Relaxed point defects in SrAl2O4 (P63)

Each is one defect in a periodic cell, named by the atoms that it adds and removes. Nearby atoms may have rearranged, and its site needn't be the most stable one. Unless it was free, the lattice is the bulk crystal's, which may come from another functional.

One interstitial Se atom (Al24O48SeSr12), relaxed in r2SCAN with the lattice free:
85
Lattice="4.4622 7.7488 -0.1287 4.4055 -7.7152 0.0298 0.1861 0.1743 -16.9722" pbc="T T T"
Se 7.486 -2.076 -16.954
O 6.324 0.843 -16.982
Sr 4.348 -2.508 -16.681
O 2.265 2.535 -16.715
Al 5.852 5.45 -15.478
O 4.301 -0.265 -15.356
O 4.298 -5.374 -15.264
Al 5.893 0.471 -15.302
O 4.185 4.855 -15.248
Al 6.002 -4.898 -15.068
O 1.417 -0.572 -15.071
O 5.858 2.131 -14.655
O 2.693 -3.081 -14.471
O 5.895 -3.248 -14.405
Al 2.905 0.109 -14.375
Al 7.411 2.936 -14.42
O 7.009 -0.45 -14.323
Al 7.277 -2.176 -14.201
O 2.55 1.805 -14.044
Sr 8.932 0.285 -12.88
O 3.056 -0.561 -12.763
O 3.567 -5.052 -12.666
Sr 4.358 2.837 -12.638
O 3.561 5.392 -12.626
Sr 4.348 -2.591 -12.424
Al 2.98 0.007 -11.109
Al 3.096 -5.093 -10.975
O 1.556 1.016 -10.978
O 6.115 3.658 -11.006
Al 7.515 -2.392 -10.9
O 4.447 0.933 -10.773
O 7.378 0.964 -10.722
O 2.934 3.6 -10.636
O 6.001 -1.559 -10.547
O 4.464 -4.331 -10.154
O 2.911 -1.504 -10.201
Al 5.918 0.16 -10.184
Al 1.619 2.559 -10.154
Al 6.046 5.133 -10.041
O 4.489 5.926 -10.05
O 2.062 2.029 -8.553
Sr 4.514 2.622 -8.614
O 5.865 0.471 -8.452
Sr 4.467 -7.538 -8.419
O 6.272 4.467 -8.439
Sr 4.39 -2.453 -8.316
Al 1.683 2.541 -6.929
O 6.17 -3.423 -6.831
O 1.732 -0.886 -6.786
Al 6.039 5.106 -6.823
O 4.455 -5.752 -6.694
Al 6.045 0.195 -6.725
O 7.492 -0.781 -6.522
O 4.601 -0.692 -6.24
O 4.541 4.487 -6.173
Al 7.376 -2.457 -6.004
O 2.93 1.712 -6.013
O 2.983 -3.324 -5.906
Al 2.999 -0.043 -5.903
O 6.215 1.744 -5.904
Al 3.23 -5.047 -5.685
O 6.916 -2.379 -4.313
Sr 4.493 2.635 -4.276
O 2.682 -0.43 -4.228
Sr 0.12 -0.034 -4.187
O 3.964 -5.1 -4.091
Sr 4.431 -2.448 -4.141
Al 3.037 5.124 -2.688
O 4.672 5.769 -2.664
Al 3.241 -5.219 -2.51
Al 2.963 -0.1 -2.531
O 6.195 3.411 -2.534
O 7.433 0.804 -2.418
O 2.925 3.388 -2.354
O 4.506 0.714 -2.331
O 1.597 0.851 -2.005
O 3.072 -1.746 -1.915
Al 1.602 -2.702 -1.761
O 6.188 -1.655 -1.76
Al 6.009 0.122 -1.669
Al 1.676 2.533 -1.463
O 4.436 -4.575 -1.402
Sr 4.542 2.676 -0.166
O 6.022 4.778 -0.149
Sr 4.365 -7.284 -0.007
